Relaxed surfaces of Sc2AgKV4O14 (P2)

Miller indices refer to the conventional cell with roughly a = 7.5 Å, b = 8.6 Å, c = 5.0 Å, beta = 104.5°. A slab's termination, or an adsorbate's site, needn't be the most stable one. Unless it was free, the lattice is the bulk crystal's, which may come from another functional.

A (10-1) slab (2 Ag, 2 K, 28 O, 4 Sc and 8 V atoms), relaxed in r2SCAN with the first 23 atoms held:
44
Lattice="7.9276 0 0 0 8.7429 0 0 0 27.3552" pbc="T T F"
V 2.875 4.101 11.53
O 3.624 8.475 11.757
O 3.553 5.557 12.038
O 7.208 3.022 12.22
K 4.99 1.756 12.521
Sc 4.99 6.99 12.521
O 1.026 7.865 12.521
O 2.771 3.022 12.823
O 6.426 5.557 13.005
O 6.355 8.475 13.285
V 7.104 4.101 13.513
V 0.005 8.443 13.863
O 0.707 4.279 14.198
O 4.005 7.314 14.346
O 0.56 1.213 14.401
Sc 2.051 2.678 14.741
O 6.015 3.364 14.741
Ag 2.051 6.12 14.741
O 3.543 1.213 15.081
O 0.098 7.314 15.136
O 3.396 4.279 15.284
V 4.098 8.443 15.619
V 4.927 4.101 15.969
O 4.766 5.135 8.222
O 6.728 3.67 9.357
V 5.351 4.71 9.625
O 1.844 7.317 9.965
Ag 7.801 6.497 10.171
Sc 0.189 2.837 10.452
O 4.142 3.558 10.461
O 5.722 6.175 10.548
O 1.356 1.206 10.596
O 1.385 4.351 10.704
V 2.028 8.445 11.141
O 5.641 8.599 16.374
O 5.735 5.551 16.547
O 1.46 1.896 16.771
Sc 6.91 7.166 16.755
O 2.917 8.039 16.827
O 4.81 3.075 17.207
V 1.714 0.449 17.645
O 0.206 8.273 17.861
K 6.791 1.851 18.082
O 2.235 0.84 19.101

A (10-1) slab (2 Ag, 2 K, 28 O, 4 Sc and 8 V atoms), relaxed in r2SCAN with the first 22 atoms held:
44
Lattice="7.9276 0 0 0 8.7429 0 0 0 27.3552" pbc="T T F"
O 2.235 0.84 7.004
K 6.791 1.851 8.024
O 0.206 8.273 8.244
V 1.714 0.449 8.46
O 4.81 3.075 8.898
O 1.46 1.896 9.334
Sc 6.91 7.166 9.35
O 2.917 8.039 9.278
O 5.735 5.551 9.558
O 5.641 8.599 9.731
V 4.927 4.101 10.136
V 4.098 8.443 10.486
O 3.396 4.279 10.821
O 3.543 1.213 11.024
O 0.098 7.314 10.97
Sc 2.051 2.678 11.364
O 6.015 3.364 11.364
Ag 2.051 6.12 11.364
O 0.56 1.213 11.704
O 4.005 7.314 11.759
O 0.707 4.279 11.907
V 0.005 8.443 12.242
V 7.07 4.131 12.529
O 6.402 5.611 12.886
O 6.393 8.422 12.972
O 2.655 2.945 13.319
K 4.929 1.719 13.463
O 1.139 7.898 13.467
O 3.372 5.601 13.729
Sc 4.966 6.948 13.671
O 7.118 3.11 13.915
V 2.926 4.17 14.463
O 3.717 8.402 14.547
V 2.05 8.408 14.951
O 1.502 4.367 15.399
O 1.361 1.157 15.481
O 4.259 3.637 15.455
O 5.718 6.113 15.481
Sc 0.264 2.848 15.557
Ag 7.775 6.466 15.869
O 1.776 7.269 16.1
V 5.439 4.642 16.44
O 6.834 3.645 16.74
O 4.781 5.038 17.818

A (10-1) slab with OH added as an adsorbate (2 Ag, 1 H, 2 K, 29 O, 4 Sc and 8 V atoms, net moment 1 μB), relaxed in r2SCAN with the first 22 atoms held:
46
Lattice="7.9276 0 0 0 8.7429 0 0 0 27.3552" pbc="T T F"
O 2.235 0.84 7.004
K 6.791 1.851 8.024
O 0.206 8.273 8.244
V 1.714 0.449 8.46
O 4.81 3.075 8.898
O 1.46 1.896 9.334
Sc 6.91 7.166 9.35
O 2.917 8.039 9.278
O 5.735 5.551 9.558
O 5.641 8.599 9.731
V 4.927 4.101 10.136
V 4.098 8.443 10.486
O 3.396 4.279 10.821
O 3.543 1.213 11.024
O 0.098 7.314 10.97
Sc 2.051 2.678 11.364
O 6.015 3.364 11.364
Ag 2.051 6.12 11.364
O 0.56 1.213 11.704
O 4.005 7.314 11.759
O 0.707 4.279 11.907
V 0.005 8.443 12.242
V 7.07 4.106 12.546
O 6.368 5.568 12.932
O 6.389 8.4 12.943
O 2.768 2.991 13.25
O 1.156 7.93 13.474
K 4.958 1.686 13.635
Sc 4.924 6.9 13.642
O 3.273 5.654 13.803
O 7.129 3.072 13.903
V 2.89 4.156 14.483
O 3.77 8.326 14.635
V 2.095 8.478 14.92
O 1.671 1.32 15.262
O 1.469 4.193 15.382
O 4.285 3.738 15.487
O 5.745 6.294 15.521
Sc 0.111 2.671 15.627
Ag 7.403 7.466 16.041
O 6.973 0.886 16.152
O 1.548 7.543 16.204
V 5.433 4.779 16.446
H 6.213 0.977 16.737
O 6.828 3.828 16.732
O 4.796 5.173 17.841

A (10-1) slab with OH added as an adsorbate (2 Ag, 1 H, 2 K, 29 O, 4 Sc and 8 V atoms, net moment 1 μB), relaxed in r2SCAN with the first 22 atoms held:
46
Lattice="7.9276 0 0 0 8.7429 0 0 0 27.3552" pbc="T T F"
O 4.766 5.135 6.972
O 6.728 3.67 8.107
V 5.351 4.71 8.375
O 1.844 7.317 8.715
Ag 7.801 6.497 8.921
Sc 0.189 2.837 9.202
O 4.142 3.558 9.211
O 1.356 1.206 9.346
O 5.722 6.175 9.298
O 1.385 4.351 9.454
V 2.028 8.445 9.891
V 2.875 4.101 10.28
O 3.624 8.475 10.507
O 3.553 5.557 10.788
O 7.208 3.022 10.97
K 4.99 1.756 11.271
Sc 4.99 6.99 11.271
O 1.026 7.865 11.271
O 2.771 3.022 11.573
O 6.426 5.557 11.755
O 6.355 8.475 12.035
V 7.104 4.101 12.263
V 0.04 8.436 12.597
O 0.583 1.227 12.995
O 0.706 4.301 13.071
O 3.868 7.195 13.108
O 5.963 3.362 13.346
Ag 2.109 5.936 13.382
O 3.595 1.235 13.494
Sc 2.038 2.643 13.559
O 0.266 7.314 13.889
O 3.328 4.301 14.128
V 3.983 8.532 14.242
V 5.011 4.17 14.69
O 5.53 8.662 14.907
O 5.811 5.616 15.022
O 1.636 2.17 15.458
O 2.855 8.3 15.527
Sc 6.832 7.342 15.69
O 5.038 3.203 15.976
V 1.694 0.727 16.38
O 0.18 8.692 16.512
O 5.942 7.176 17.417
K 5.122 1.016 17.584
H 5.32 6.463 17.58
O 2.364 1.026 17.819
